Relaxed structures from a DFT study of these cases:
- C on Si's site with added H near the interface of SiO2 on the polar faces of 4H-SiC
- C on Si's site near the interface of SiO2 on the polar faces of 4H-SiC

They can include metastable forms and reference structures, such as a clean host or a free molecule. Learned potentials proposed many of the starting structures, and made any amorphous part.

A periodic cell (C92H9O63Si119, charge -3), relaxed in r2SCAN:
283
Lattice="11.0972 0 0 -0.4268 11.089 0 -0.8096 0.6209 25.9901" pbc="T T T"
C 4.046 4.655 0.5
C 4.926 1.651 0.642
C 3.152 7.649 0.627
C 7.947 1.073 0.745
C 0.961 5.318 0.742
C 6.148 6.881 0.701
C 8.263 9.05 0.703
C 10.835 0.129 0.765
C 1.882 2.404 0.757
C 9.997 3.081 0.779
C 7.018 3.917 0.782
C 9.168 6.087 0.818
C 0.167 8.307 0.807
C 5.288 9.835 0.78
C 2.302 10.583 0.762
Si 3.624 2.918 1.243
Si 2.749 5.874 1.188
Si 5.718 5.148 1.316
Si 4.862 8.102 1.343
Si 7.018 10.345 1.285
Si 1.439 0.689 1.394
Si 6.576 2.207 1.366
Si 0.592 3.585 1.398
Si 8.721 4.34 1.396
Si 7.839 7.344 1.367
Si 1.876 8.838 1.352
Si 9.967 9.518 1.393
Si 4.021 11.066 1.365
Si 9.631 1.392 1.509
Si -0.243 6.606 1.452
C 2.735 5.858 3.135
C 6.579 2.176 3.244
C 3.602 2.916 3.17
C 5.715 5.135 3.208
C 7.854 7.34 3.243
C 4.849 8.095 3.211
C 1.883 8.813 3.238
C 7.016 10.332 3.186
C 4.021 11.058 3.24
C 1.456 0.677 3.266
C 9.579 1.412 3.34
C 0.601 3.624 3.266
C 8.721 4.376 3.269
C -0.246 6.592 3.298
C 9.978 9.54 3.271
Si 5.295 3.408 3.84
Si 2.318 4.14 3.831
Si 4.431 6.363 3.824
Si 6.558 8.601 3.825
Si 6.161 0.451 3.866
Si 3.165 1.193 3.861
Si 0.194 1.908 3.909
Si 8.283 2.653 3.916
Si 10.435 4.859 3.903
Si 7.424 5.616 3.879
Si 1.47 7.074 3.875
Si 9.558 7.817 3.908
Si 3.584 9.325 3.87
Si 0.601 10.04 3.886
Si 8.699 10.776 3.904
C 5.3 3.398 5.745
C 2.334 4.128 5.739
C 4.435 6.356 5.732
C 6.545 8.602 5.701
C 6.148 0.447 5.757
C 3.167 1.181 5.763
C 0.189 1.898 5.792
C 8.294 2.666 5.805
C 10.438 4.846 5.777
C 7.436 5.619 5.771
C 1.454 7.068 5.781
C 9.554 7.805 5.795
C 3.57 9.315 5.761
C 0.594 10.031 5.778
C 8.702 10.765 5.784
Si 1.466 0.667 6.403
Si 9.568 1.402 6.396
Si 6.58 2.167 6.389
Si 3.607 2.9 6.387
Si 0.638 3.624 6.389
Si 8.74 4.405 6.429
Si 5.724 5.129 6.37
Si 2.748 5.847 6.391
Si -0.266 6.557 6.43
Si 7.805 7.377 6.399
Si 4.855 8.088 6.372
Si 1.872 8.796 6.399
Si 9.983 9.53 6.408
Si 6.984 10.301 6.397
Si 4.017 11.036 6.39
C 7.633 7.547 8.178
C 1.473 0.655 8.296
C 9.586 1.382 8.269
C 6.605 2.194 8.273
C 3.626 2.887 8.293
C 0.678 3.593 8.268
C 8.878 4.423 8.34
C 5.737 5.138 8.251
C 2.77 5.829 8.287
C -0.273 6.44 8.341
C 4.801 8.094 8.267
C 1.839 8.767 8.291
C 9.981 9.521 8.288
C 6.979 10.359 8.287
C 4.016 11.036 8.291
H 8.724 6.52 8.557
Si 7.871 0.957 8.914
Si 4.9 1.669 8.94
Si 1.931 2.378 8.927
Si 10.081 3.081 8.871
Si 7.053 3.934 8.857
Si 4.056 4.612 8.918
Si 1.084 5.303 8.925
C 9.485 5.807 8.947
Si 6.124 6.89 8.86
Si 3.146 7.564 8.914
Si 0.124 8.238 8.915
Si 8.232 9.079 8.872
Si 5.291 9.798 8.908
Si 2.31 10.503 8.915
Si -0.67 11.241 8.908
C 9.262 6.005 10.513
C 10.085 3.054 10.734
C 7.009 3.849 10.708
C 7.89 0.923 10.832
C 1.934 2.384 10.838
C 4.06 4.596 10.829
C 1.094 5.302 10.836
C 6.163 6.823 10.767
C 3.19 7.553 10.827
C 0.191 8.265 10.803
C 8.298 9.052 10.773
C 5.312 9.776 10.823
C 2.331 10.504 10.81
C -0.654 11.246 10.803
C 4.898 1.637 10.87
Si 8.773 4.32 11.099
Si 7.93 7.26 11.243
Si 1.48 0.655 11.413
Si 5.79 5.09 11.387
Si -0.236 6.512 11.373
Si 4.91 8.045 11.447
Si 1.893 8.777 11.415
Si 10.012 9.518 11.385
Si 7.029 10.268 11.423
Si 9.61 1.401 11.457
Si 6.618 2.165 11.451
Si 3.625 2.887 11.496
Si 0.628 3.588 11.47
Si 2.788 5.823 11.457
Si 4.029 10.986 11.468
C 8.764 4.327 12.832
C 7.936 7.243 13.201
C 1.49 0.653 13.28
C 5.831 5.068 13.277
C -0.27 6.505 13.281
C 1.887 8.773 13.302
C 10.026 9.543 13.265
C 7.031 10.264 13.323
C 9.598 1.433 13.441
C 6.632 2.163 13.391
C 0.584 3.602 13.429
C 2.798 5.838 13.373
C 4.93 8.037 13.401
C 4.031 10.963 13.403
C 3.597 2.902 13.472
Si 7.654 5.435 13.789
Si 9.609 7.787 13.8
Si 8.371 2.863 13.892
Si 10.219 4.778 13.867
Si 4.568 6.284 13.917
Si 1.426 7.045 13.891
Si 6.688 8.492 13.905
Si 0.625 10.021 13.886
Si 8.739 10.76 13.923
Si 6.184 0.41 13.953
Si 3.176 1.128 13.96
Si 0.236 1.853 13.99
Si 5.363 3.399 13.953
Si 2.265 4.172 14.045
Si 3.572 9.197 14.021
C 8.736 4.399 15.157
H 1.253 7.114 15.34
O 9.551 7.906 15.448
O 0.681 10.185 15.546
O 6.061 0.409 15.582
O 2.972 1.006 15.602
O 5.51 3.606 15.604
O 4.783 6.153 15.565
O 7.008 8.51 15.555
O 8.739 10.487 15.564
O 0.433 1.634 15.67
O 2.039 4.441 15.681
O 3.342 8.931 15.657
Si 8.498 8.962 16.09
Si 1.543 0.524 16.213
H 8.712 4.445 16.243
Si 5.201 4.903 16.512
Si 6.219 0.73 17.132
H 10.39 1.692 17.067
Si 2.425 5.114 17.101
O 2.45 6.732 17.112
Si 3.088 8.228 17.101
O 7.438 1.772 17.322
O 3.91 4.57 17.443
O 4.881 1.436 17.743
O 6.295 5.268 17.651
O 8.756 8.916 17.668
O 4.546 8.159 17.795
O 1.242 11.489 17.824
O 10.011 1.505 17.942
O 6.08 10.394 17.871
O 2.103 9.083 18.073
O 1.52 4.57 18.334
Si 8.606 2.131 18.376
O 8.733 3.752 18.522
Si 5.584 9.051 18.634
O 8.957 6.458 18.696
Si 8.399 7.968 18.916
Si 1.492 10.312 18.932
O 6.787 8.051 19.044
Si 4.565 2.199 19.14
Si 5.892 5.019 19.237
O 3.006 2.593 19.296
O 5.508 3.461 19.408
Si 8.708 5.056 19.481
O 0.074 10.014 19.643
Si 1.894 3.698 19.661
H 4.844 5.912 19.722
O 8.16 1.436 19.771
O 4.862 9.535 19.985
O 7.233 5.213 20.13
O 0.536 2.988 20.194
O 9.062 8.577 20.244
O 2.518 10.654 20.164
O 4.982 1.145 20.283
O 9.806 4.853 20.641
Si 4.07 10.75 20.675
Si -1.001 9.682 20.805
O 2.437 4.65 20.884
Si 8.662 1.153 21.278
Si -0.509 3.589 21.297
O 9.243 10.969 21.291
O 9.53 2.457 21.713
O 1.037 6.688 21.748
O -0.228 9.017 22.058
O 7.338 0.933 22.197
Si 1.653 5.247 22.187
O 4.528 10.66 22.222
O 0.417 4.204 22.492
Si 0.194 7.634 22.766
Si 5.612 11.538 23.08
O 9.958 6.806 23.202
O 2.529 5.516 23.508
O 5.188 1.591 23.798
O 1.153 7.924 24.031
O 8.842 4.478 24.081
O 4.109 3.72 24.213
O 9.731 2.048 24.316
O 5.061 6.021 24.298
O 3.926 8.218 24.271
O 6.656 8.279 24.27
O 2.354 10.137 24.319
O 8.691 10.401 24.32
O 6.155 10.682 24.313
O -0.017 11.274 24.332
O 2.609 1.603 24.356
Si 9.579 5.896 24.489
Si 3.673 5.192 24.631
Si 4.062 2.225 24.762
Si 5.306 7.538 24.837
Si 2.43 8.589 24.785
Si 7.307 9.692 24.854
Si 1.483 11.344 24.92
Si 9.615 11.649 24.906
Si 8.775 3.151 25.058
O 7.413 2.187 25.32
O -0.102 5.702 25.288
O 8.529 6.787 25.35
H 0.989 3.039 25.653
H 6.245 4.523 25.679
H -0.668 8.88 25.702
H 4.442 10.47 25.679

A periodic cell (C92H9O63Si119, charge -1), relaxed in r2SCAN:
283
Lattice="11.0972 0 0 -0.4268 11.089 0 -0.8096 0.6209 25.9901" pbc="T T T"
C 4.079 4.639 0.5
C 4.952 1.641 0.649
C 3.188 7.633 0.624
C 7.977 1.045 0.746
C 0.989 5.308 0.729
C 6.175 6.867 0.701
C 8.291 9.033 0.705
C 10.865 0.118 0.769
C 1.901 2.39 0.761
C 10.029 3.058 0.789
C 7.053 3.895 0.781
C 9.201 6.073 0.819
C 0.199 8.296 0.801
C 5.322 9.822 0.786
C 2.335 10.571 0.755
Si 3.642 2.904 1.239
Si 2.773 5.857 1.17
Si 5.756 5.134 1.299
Si 4.897 8.091 1.339
Si 1.912 8.829 1.341
Si 7.05 10.324 1.286
Si 1.475 0.669 1.384
Si 6.616 2.182 1.359
Si 0.621 3.588 1.393
Si 8.755 4.325 1.402
Si -0.208 6.592 1.442
Si 7.871 7.326 1.362
Si 9.999 9.504 1.387
Si 4.052 11.05 1.366
Si 9.647 1.373 1.507
C 2.775 5.846 3.112
C 6.616 2.158 3.245
C 3.637 2.904 3.162
C 5.748 5.115 3.195
C 7.897 7.322 3.24
C 4.902 8.077 3.22
C 1.927 8.82 3.218
C 7.053 10.312 3.203
C 4.055 11.045 3.24
C 1.484 0.676 3.26
C 9.616 1.399 3.34
C 0.633 3.619 3.267
C 8.756 4.366 3.27
C -0.198 6.581 3.29
C 10.016 9.526 3.265
Si 5.326 3.391 3.85
Si 2.357 4.134 3.826
Si 4.469 6.345 3.826
Si 1.529 7.084 3.841
Si 6.192 0.434 3.871
Si 3.201 1.184 3.861
Si 0.226 1.905 3.93
Si 8.318 2.651 3.916
Si 10.463 4.859 3.914
Si 7.457 5.6 3.866
Si 9.603 7.806 3.911
Si 6.618 8.567 3.86
Si 3.628 9.314 3.866
Si 0.637 10.032 3.884
Si 8.745 10.759 3.912
C 5.324 3.38 5.746
C 2.357 4.133 5.733
C 7.449 5.597 5.749
C 4.478 6.345 5.722
C 1.544 7.091 5.706
C 6.194 0.419 5.76
C 3.198 1.176 5.76
C 0.214 1.908 5.798
C 8.315 2.663 5.803
C 10.457 4.872 5.79
C 9.607 7.803 5.791
C 6.625 8.551 5.768
C 3.637 9.314 5.753
C 0.638 10.034 5.773
C 8.741 10.767 5.787
Si 1.491 0.674 6.407
Si 9.59 1.414 6.401
Si 6.601 2.143 6.391
Si 3.62 2.897 6.392
Si 0.647 3.645 6.392
Si 8.739 4.412 6.43
Si 5.739 5.11 6.371
Si 2.787 5.856 6.383
Si -0.148 6.603 6.407
Si 7.901 7.292 6.422
Si 4.903 8.067 6.378
Si 1.936 8.807 6.389
Si 10.024 9.531 6.41
Si 7.038 10.271 6.41
Si 4.057 11.032 6.395
C 5.714 5.092 8.248
C 0.079 6.674 8.181
C 1.48 0.682 8.294
C 9.571 1.44 8.269
C 6.58 2.114 8.268
C 3.611 2.881 8.289
C 0.645 3.651 8.261
C 8.645 4.485 8.331
C 2.821 5.833 8.274
C 7.853 7.186 8.326
C 4.884 8.067 8.266
C 1.954 8.854 8.272
C 10.018 9.54 8.284
C 7.038 10.244 8.297
C 4.055 11.034 8.289
H 9.737 6.277 8.56
Si 7.88 0.908 8.92
Si 4.883 1.652 8.942
Si 1.898 2.414 8.923
Si 10.02 3.192 8.867
Si 6.963 3.85 8.854
Si 4.042 4.6 8.915
Si 1.095 5.386 8.878
C 8.732 6.001 8.944
Si 6.126 6.811 8.901
Si 3.186 7.574 8.904
Si 0.251 8.312 8.868
Si 8.321 8.97 8.915
Si 5.316 9.777 8.922
Si 2.351 10.546 8.913
Si -0.67 11.281 8.906
C 9.015 6.07 10.507
C 10.031 3.102 10.723
C 6.937 3.825 10.704
C 7.865 0.915 10.832
C 1.889 2.409 10.832
C 4.015 4.602 10.827
C 1.042 5.341 10.793
C 6.111 6.82 10.796
C 3.168 7.569 10.818
C 0.181 8.309 10.763
C 8.282 9.026 10.805
C 5.296 9.778 10.829
C 2.315 10.528 10.805
C -0.683 11.276 10.799
C 4.86 1.642 10.874
Si 8.682 4.345 11.085
Si -0.324 6.552 11.246
Si 1.457 0.675 11.408
Si 9.575 1.428 11.449
Si 0.588 3.634 11.444
Si 5.738 5.082 11.401
Si 2.737 5.842 11.443
Si 7.834 7.273 11.363
Si 1.871 8.797 11.408
Si 10.002 9.537 11.382
Si 7.01 10.267 11.438
Si 6.581 2.15 11.458
Si 3.581 2.897 11.499
Si 4.868 8.056 11.464
Si 4.005 10.992 11.48
C 8.706 4.344 12.813
C -0.338 6.53 13.202
C 1.456 0.675 13.271
C 5.786 5.075 13.285
C 7.87 7.261 13.268
C 1.853 8.793 13.291
C 9.996 9.557 13.258
C 7.002 10.273 13.332
C 9.565 1.452 13.435
C 6.598 2.169 13.396
C 0.543 3.63 13.408
C 2.754 5.856 13.357
C 4.891 8.051 13.413
C 4 10.974 13.407
C 3.561 2.916 13.468
Si 10.17 4.802 13.819
Si 7.609 5.437 13.798
Si 1.366 7.06 13.846
Si 9.569 7.806 13.809
Si 8.337 2.882 13.876
Si 4.522 6.296 13.927
Si 0.594 10.04 13.884
Si 8.712 10.773 13.926
Si 6.15 0.419 13.966
Si 3.143 1.143 13.963
Si 0.205 1.877 13.992
Si 5.324 3.406 13.971
Si 2.225 4.193 14.039
Si 6.639 8.518 13.956
Si 3.529 9.209 14.031
C 8.704 4.415 15.139
H 1.161 7.102 15.295
O 9.525 7.927 15.451
O 0.65 10.208 15.538
O 6.043 0.419 15.588
O 2.942 1.022 15.6
O 5.481 3.616 15.61
O 4.759 6.162 15.563
O 6.975 8.547 15.594
O 8.722 10.506 15.562
O 0.412 1.66 15.661
O 1.988 4.463 15.667
O 3.301 8.943 15.656
Si 8.48 8.987 16.112
Si 1.514 0.542 16.219
H 8.694 4.458 16.226
Si 5.164 4.914 16.524
Si 6.203 0.738 17.144
H 10.381 1.736 17.077
Si 2.38 5.13 17.095
O 2.407 6.748 17.082
Si 3.057 8.239 17.106
O 7.426 1.778 17.324
O 3.864 4.582 17.432
O 4.865 1.445 17.746
O 6.261 5.279 17.654
O 8.751 8.936 17.683
O 4.519 8.167 17.788
O 1.214 11.501 17.825
O 10 1.524 17.942
O 6.062 10.399 17.872
O 2.077 9.097 18.074
O 1.485 4.581 18.331
Si 8.593 2.146 18.38
O 8.713 3.768 18.519
Si 5.561 9.055 18.632
O 8.942 6.474 18.702
Si 8.381 7.982 18.927
Si 1.47 10.325 18.937
O 6.768 8.059 19.038
Si 4.544 2.208 19.142
Si 5.87 5.033 19.247
O 2.981 2.596 19.282
O 5.478 3.476 19.41
Si 8.691 5.069 19.485
O 0.056 10.019 19.647
Si 1.873 3.702 19.652
H 4.823 5.928 19.73
O 8.157 1.447 19.776
O 4.84 9.54 19.983
O 7.215 5.223 20.134
O 0.519 2.996 20.198
O 2.498 10.667 20.168
O 4.963 1.157 20.29
O 9.037 8.59 20.262
O 9.788 4.864 20.648
Si 4.052 10.758 20.671
Si 10.084 9.688 20.812
O 2.43 4.648 20.877
Si 8.665 1.163 21.278
Si -0.522 3.602 21.298
O 9.248 10.981 21.311
O 9.52 2.47 21.731
O 1.059 6.698 21.755
O -0.233 9.021 22.066
O 7.345 0.93 22.206
Si 1.656 5.246 22.179
O 4.52 10.665 22.222
O 0.409 4.22 22.495
Si 0.205 7.641 22.761
Si 5.623 11.518 23.069
O 9.978 6.799 23.208
O 2.543 5.503 23.507
O 5.225 1.568 23.832
O 1.163 7.929 24.039
O 8.848 4.464 24.103
O 4.136 3.707 24.222
O 9.781 2.041 24.323
O 5.091 6.001 24.306
O 3.954 8.195 24.268
O 6.694 8.252 24.281
O 2.399 10.128 24.332
O 8.719 10.389 24.336
O 6.17 10.651 24.303
O 0.013 11.248 24.335
O 2.635 1.597 24.367
Si 9.603 5.882 24.481
Si 3.695 5.18 24.611
Si 4.09 2.213 24.759
Si 5.337 7.521 24.826
Si 2.459 8.573 24.769
Si 7.33 9.678 24.845
Si 1.513 11.332 24.908
Si 9.646 11.635 24.898
Si 8.813 3.128 25.057
O 7.462 2.143 25.332
O -0.077 5.675 25.286
O 8.558 6.766 25.358
H 1.007 3.025 25.657
H 6.277 4.501 25.677
H -0.637 8.87 25.696
H 4.484 10.456 25.683

A periodic cell (C92H9O63Si119, net moment 1 μB), relaxed in r2SCAN:
283
Lattice="11.0972 0 0 -0.4268 11.089 0 -0.8096 0.6209 25.9901" pbc="T T T"
C 4.077 4.639 0.5
C 4.95 1.641 0.65
C 3.187 7.633 0.624
C 7.976 1.045 0.745
C 0.987 5.308 0.726
C 6.173 6.867 0.699
C 8.29 9.033 0.704
C 10.863 0.119 0.768
C 1.9 2.39 0.76
C 10.027 3.057 0.789
C 7.05 3.894 0.779
C 9.199 6.072 0.817
C 0.198 8.297 0.802
C 5.32 9.822 0.786
C 2.334 10.57 0.756
Si 3.641 2.904 1.233
Si 2.771 5.858 1.164
Si 5.754 5.134 1.291
Si 4.896 8.091 1.333
Si 1.912 8.828 1.336
Si 7.049 10.324 1.28
Si 1.474 0.669 1.379
Si 6.613 2.181 1.355
Si 0.619 3.586 1.385
Si 8.753 4.323 1.393
Si -0.209 6.592 1.435
Si 7.869 7.326 1.353
Si 9.997 9.505 1.38
Si 4.05 11.05 1.362
Si 9.646 1.373 1.503
C 2.772 5.847 3.115
C 6.615 2.158 3.246
C 3.635 2.904 3.162
C 5.745 5.114 3.193
C 7.895 7.322 3.237
C 4.902 8.077 3.22
C 1.926 8.817 3.222
C 7.052 10.312 3.204
C 4.054 11.044 3.241
C 1.483 0.676 3.26
C 9.614 1.399 3.341
C 0.632 3.618 3.265
C 8.753 4.366 3.267
C -0.201 6.58 3.289
C 10.014 9.527 3.264
Si 5.324 3.39 3.844
Si 2.356 4.133 3.819
Si 4.468 6.345 3.819
Si 1.526 7.083 3.834
Si 6.191 0.433 3.867
Si 3.2 1.184 3.856
Si 0.225 1.904 3.924
Si 8.316 2.652 3.91
Si 10.459 4.855 3.899
Si 7.453 5.599 3.855
Si 9.598 7.808 3.895
Si 6.618 8.567 3.854
Si 3.629 9.314 3.861
Si 0.636 10.032 3.878
Si 8.742 10.76 3.907
C 5.322 3.38 5.745
C 2.355 4.132 5.732
C 7.447 5.597 5.743
C 4.476 6.346 5.721
C 1.541 7.09 5.716
C 6.194 0.419 5.761
C 3.197 1.175 5.759
C 0.213 1.908 5.797
C 8.315 2.668 5.806
C 10.456 4.871 5.783
C 9.606 7.806 5.783
C 6.628 8.549 5.771
C 3.638 9.312 5.753
C 0.638 10.035 5.772
C 8.74 10.769 5.788
Si -0.155 6.602 6.347
Si 1.492 0.675 6.403
Si 9.59 1.416 6.397
Si 6.599 2.143 6.387
Si 3.62 2.895 6.387
Si 0.648 3.641 6.383
Si 8.736 4.417 6.417
Si 5.736 5.109 6.362
Si 2.788 5.851 6.373
Si 7.902 7.288 6.409
Si 4.906 8.066 6.373
Si 1.938 8.811 6.379
Si 10.024 9.538 6.401
Si 7.038 10.271 6.407
Si 4.057 11.033 6.391
C 5.708 5.097 8.243
C 0.003 6.654 8.184
C 1.478 0.678 8.292
C 9.568 1.444 8.268
C 6.584 2.118 8.267
C 3.608 2.882 8.287
C 0.642 3.649 8.259
C 8.669 4.526 8.332
C 2.801 5.845 8.27
C 7.9 7.174 8.325
C 4.894 8.065 8.265
C 1.948 8.832 8.268
C 10.016 9.543 8.281
C 7.04 10.242 8.297
C 4.051 11.028 8.288
H 10.087 6.369 8.499
Si 7.879 0.908 8.924
Si 4.881 1.652 8.944
Si 1.899 2.407 8.926
Si 10.024 3.185 8.875
Si 6.957 3.857 8.855
Si 4.033 4.601 8.917
Si 1.11 5.356 8.892
Si 6.133 6.806 8.904
Si 3.197 7.574 8.912
Si 0.248 8.346 8.88
Si 8.323 8.98 8.923
Si 5.318 9.779 8.925
Si 2.347 10.541 8.914
Si -0.672 11.288 8.91
C 8.619 5.965 8.999
C 9.019 6.066 10.485
C 10.034 3.096 10.726
C 6.939 3.826 10.701
C 7.864 0.915 10.833
C 1.889 2.409 10.832
C 4.013 4.604 10.826
C 1.035 5.34 10.794
C 6.116 6.822 10.793
C 3.17 7.568 10.819
C 0.175 8.302 10.763
C 8.283 9.03 10.807
C 5.295 9.778 10.829
C 2.312 10.523 10.803
C -0.683 11.275 10.8
C 4.858 1.641 10.873
Si 8.685 4.33 11.09
Si -0.316 6.552 11.278
Si 1.456 0.674 11.413
Si 5.74 5.083 11.404
Si 7.833 7.283 11.371
Si 1.874 8.796 11.415
Si 9.999 9.541 11.392
Si 7.007 10.271 11.444
Si 9.573 1.422 11.457
Si 6.579 2.149 11.461
Si 3.581 2.897 11.505
Si 0.587 3.626 11.456
Si 2.74 5.843 11.451
Si 4.871 8.058 11.47
Si 4.004 10.991 11.484
C 8.709 4.351 12.814
C -0.339 6.53 13.209
C 1.456 0.676 13.271
C 5.786 5.076 13.283
C 7.873 7.262 13.267
C 1.851 8.792 13.292
C 9.997 9.558 13.26
C 7.001 10.274 13.333
C 9.565 1.453 13.436
C 6.598 2.171 13.394
C 0.543 3.629 13.41
C 2.753 5.856 13.358
C 4.892 8.051 13.412
C 3.999 10.975 13.406
C 3.561 2.917 13.468
Si 10.17 4.799 13.828
Si 7.608 5.438 13.8
Si 9.568 7.81 13.818
Si 8.335 2.883 13.877
Si 4.524 6.297 13.931
Si 1.369 7.061 13.854
Si 0.595 10.043 13.891
Si 8.71 10.774 13.933
Si 6.149 0.421 13.972
Si 3.144 1.143 13.968
Si 0.206 1.875 13.998
Si 5.324 3.407 13.975
Si 2.224 4.192 14.047
Si 6.639 8.52 13.961
Si 3.529 9.21 14.037
C 8.701 4.416 15.139
H 1.155 7.102 15.3
O 9.525 7.926 15.454
O 0.649 10.211 15.539
O 6.041 0.422 15.588
O 2.941 1.022 15.6
O 5.486 3.621 15.608
O 4.764 6.162 15.562
O 6.978 8.543 15.592
O 8.722 10.504 15.564
O 0.414 1.661 15.66
O 1.98 4.466 15.667
O 3.298 8.94 15.654
Si 8.48 8.987 16.122
Si 1.515 0.543 16.228
H 8.688 4.455 16.226
Si 5.165 4.915 16.53
Si 6.206 0.737 17.15
H 10.385 1.746 17.092
Si 2.376 5.131 17.101
O 2.406 6.748 17.074
Si 3.056 8.239 17.112
O 7.43 1.776 17.319
O 3.86 4.579 17.424
O 4.867 1.442 17.749
O 6.261 5.282 17.655
O 8.752 8.935 17.689
O 4.52 8.167 17.786
O 1.214 11.502 17.829
O 6.066 10.393 17.865
O 9.999 1.518 17.95
O 2.074 9.098 18.072
O 1.482 4.58 18.334
Si 8.592 2.146 18.384
O 8.714 3.769 18.512
Si 5.562 9.053 18.634
O 8.943 6.473 18.7
Si 8.382 7.979 18.934
Si 1.468 10.324 18.943
O 6.768 8.056 19.037
Si 4.544 2.207 19.146
O 2.982 2.597 19.278
Si 5.873 5.033 19.252
O 5.481 3.475 19.404
Si 8.694 5.068 19.484
O 0.052 10.019 19.647
Si 1.873 3.7 19.655
H 4.824 5.926 19.732
O 8.15 1.451 19.779
O 4.84 9.543 19.981
O 7.219 5.222 20.135
O 0.52 2.992 20.2
O 2.497 10.664 20.171
O 4.96 1.157 20.294
O 9.036 8.588 20.267
O 9.792 4.862 20.645
Si 4.052 10.758 20.673
Si 10.082 9.69 20.814
O 2.43 4.648 20.878
Si 8.662 1.164 21.279
Si -0.522 3.599 21.298
O 9.244 10.982 21.311
O 9.518 2.471 21.733
O 1.06 6.701 21.756
O -0.233 9.025 22.069
O 7.345 0.93 22.211
Si 1.653 5.247 22.177
O 4.519 10.661 22.224
O 0.407 4.222 22.497
Si 0.205 7.644 22.758
Si 5.622 11.516 23.069
O 9.977 6.801 23.206
O 2.54 5.504 23.508
O 5.224 1.563 23.836
O 1.159 7.929 24.042
O 8.842 4.467 24.106
O 4.138 3.707 24.226
O 9.78 2.042 24.323
O 5.091 6 24.308
O 3.953 8.194 24.268
O 6.696 8.249 24.282
O 2.402 10.129 24.334
O 8.719 10.387 24.337
O 6.168 10.65 24.306
O 0.011 11.245 24.337
O 2.63 1.6 24.372
Si 9.603 5.883 24.476
Si 3.694 5.18 24.605
Si 4.089 2.212 24.755
Si 5.336 7.521 24.821
Si 2.458 8.572 24.764
Si 7.329 9.677 24.84
Si 1.512 11.332 24.905
Si 9.645 11.635 24.893
Si 8.81 3.128 25.053
O 7.46 2.142 25.334
O -0.079 5.67 25.286
O 8.565 6.772 25.358
H 1.006 3.024 25.655
H 6.273 4.499 25.675
H -0.636 8.871 25.697
H 4.483 10.456 25.684
